Relaxed structures: Al0.125Ga0.875N/In0.0625Al0.1875Ga0.75N on GaN(0001)

Each layer is strained to the substrate's lattice, and an alloy is one quasirandom cell.

A superlattice of the two layers (Al9Ga37In2N48), relaxed in r2SCAN:
96
Lattice="6.364 0 0 -3.182 5.5114 0 0 0 31.0072" pbc="T T T"
N 3.18 3.674 0.586
N 1.564 0.935 0.695
N 4.797 0.935 0.694
N -0.002 3.646 0.692
Al -0.002 1.842 1.28
Ga 3.181 1.849 1.288
Ga -1.6 4.587 1.291
Ga 1.597 4.588 1.291
N 3.181 1.845 3.228
N -0.001 1.879 3.182
N -1.563 4.571 3.244
N 1.561 4.571 3.244
Ga 1.582 0.923 3.838
Ga 4.78 0.923 3.839
Al -0.001 3.668 3.832
Ga 3.181 3.678 3.867
N 0 3.671 5.731
N 1.589 0.919 5.789
N 4.774 0.919 5.789
N 3.182 3.674 5.812
Ga 0 1.844 6.415
Ga 3.182 1.832 6.43
Ga -1.58 4.59 6.417
Ga 1.579 4.59 6.417
N 0 1.839 8.364
N 3.182 1.83 8.383
N -1.583 4.593 8.373
N 1.583 4.593 8.372
Ga 1.585 0.919 9.016
Ga 4.78 0.919 9.015
Ga 0 3.668 9.02
Ga 3.182 3.676 8.992
N 3.183 3.677 10.938
N 1.551 0.938 10.975
N 4.815 0.938 10.975
N 0.001 3.629 10.975
Al 0.001 1.837 11.6
Ga 3.183 1.839 11.567
Ga -1.592 4.59 11.582
Ga 1.594 4.59 11.582
N 3.184 1.844 13.505
N 0.001 1.874 13.512
N -1.565 4.569 13.533
N 1.567 4.57 13.532
Ga 1.606 0.912 14.14
Ga 4.761 0.912 14.142
Al 0.001 3.686 14.122
Ga 3.183 3.671 14.167
N 0.002 3.784 15.996
N 1.721 0.886 16.081
N 4.647 0.886 16.085
N 3.183 3.631 16.135
Al 3.183 1.828 16.748
Ga -1.577 4.592 16.736
Ga 1.581 4.591 16.74
In 0.003 1.845 16.767
N 3.182 1.874 18.668
N -1.617 4.572 18.709
N 1.621 4.57 18.719
N 0.005 1.84 18.876
Al 3.187 3.669 19.32
Ga 1.616 0.907 19.376
Ga 4.752 0.911 19.369
Ga -0.001 3.696 19.393
N 3.222 3.694 21.23
N 1.603 0.874 21.33
N 4.765 0.914 21.311
N -0.032 3.703 21.343
Ga 0.003 1.834 21.931
Ga 3.182 1.854 21.921
Al -1.603 4.587 21.919
Ga 1.609 4.584 21.923
N -1.61 4.586 23.812
N -0.001 1.833 23.9
N 3.18 1.852 23.861
N 1.606 4.586 23.869
Ga 1.61 0.902 24.492
Ga 4.752 0.91 24.5
Ga -0.008 3.697 24.479
Ga 3.187 3.674 24.532
N 1.722 0.883 26.437
N 4.639 0.886 26.443
N -0.005 3.793 26.413
N 3.182 3.635 26.503
In 0 1.838 27.122
Al 3.18 1.828 27.113
Ga -1.587 4.601 27.123
Ga 1.583 4.6 27.118
N 3.179 1.876 29.037
N -1.624 4.579 29.095
N 1.62 4.579 29.093
N -0.002 1.841 29.231
Ga 4.752 0.917 29.749
Al 3.18 3.671 29.69
Ga 1.608 0.917 29.751
Ga -0.002 3.694 29.756

A superlattice of the two layers (Al8Ga39InN48), relaxed in r2SCAN:
96
Lattice="6.364 0 0 -3.182 5.5114 0 0 0 31.0072" pbc="T T T"
N 3.182 1.842 0.647
N -1.563 4.567 0.606
N 0 1.875 0.657
N 1.562 4.569 0.662
Ga 1.589 0.908 1.261
Ga 4.774 0.916 1.273
Al -0.007 3.676 1.253
Ga 3.188 3.679 1.28
N 1.591 0.913 3.216
N 4.771 0.916 3.223
N -0.004 3.676 3.156
N 3.184 3.674 3.231
Ga 0 1.844 3.837
Ga 1.58 4.587 3.847
Ga 3.18 1.833 3.86
Ga -1.583 4.589 3.854
N 0 1.838 5.792
N 3.181 1.833 5.817
N -1.586 4.591 5.81
N 1.586 4.591 5.806
Ga 1.585 0.918 6.449
Ga 4.779 0.918 6.446
Ga 3.181 3.675 6.44
Ga 0 3.668 6.45
N 1.553 0.936 8.411
N 4.812 0.936 8.409
N 0.001 3.631 8.405
N 3.182 3.676 8.391
Al 0 1.839 9.027
Ga 3.183 1.834 9.015
Ga -1.586 4.591 9.028
Ga 1.587 4.591 9.028
N 0 1.878 10.93
N 3.183 1.836 10.961
N -1.555 4.572 10.983
N 1.556 4.573 10.983
Ga 1.587 0.921 11.585
Ga 4.779 0.92 11.588
Al 0.001 3.668 11.581
Ga 3.183 3.675 11.591
N 1.592 0.919 13.539
N 4.775 0.919 13.544
N 0.002 3.672 13.481
N 3.182 3.674 13.536
Ga 0.002 1.846 14.161
Ga 3.182 1.84 14.181
Ga -1.585 4.587 14.163
Ga 1.587 4.586 14.168
N 0.004 1.842 16.113
N 3.181 1.877 16.138
N -1.621 4.571 16.121
N 1.624 4.568 16.131
Ga 1.591 0.914 16.749
Ga 4.776 0.917 16.741
Al 3.187 3.677 16.742
Ga -0.002 3.676 16.757
N 3.22 3.697 18.64
N 1.59 0.879 18.708
N 4.777 0.92 18.69
N -0.033 3.693 18.717
Ga 0.003 1.836 19.336
Ga 3.182 1.85 19.301
Al -1.6 4.589 19.303
Ga 1.604 4.587 19.309
N 3.181 1.848 21.248
N -1.605 4.589 21.201
N -0.001 1.834 21.303
N 1.603 4.589 21.259
Ga 1.611 0.903 21.891
Ga 4.751 0.91 21.901
Ga -0.008 3.699 21.878
Ga 3.188 3.674 21.914
N 1.723 0.884 23.838
N 4.642 0.887 23.848
N -0.003 3.793 23.814
N 3.183 3.635 23.89
In 0.003 1.84 24.53
Al 3.18 1.832 24.513
Ga -1.589 4.6 24.521
Ga 1.587 4.598 24.519
N 3.178 1.88 26.441
N -1.626 4.578 26.492
N 1.623 4.574 26.498
N 0.003 1.843 26.646
Ga 4.75 0.915 27.143
Al 3.184 3.673 27.109
Ga 1.612 0.912 27.158
Ga -0.004 3.7 27.163
N 3.219 3.696 29.027
N 1.6 0.874 29.113
N 4.762 0.914 29.09
N -0.035 3.707 29.111
Ga 0 1.841 29.704
Ga 3.181 1.85 29.711
Al -1.597 4.587 29.71
Ga 1.599 4.586 29.713
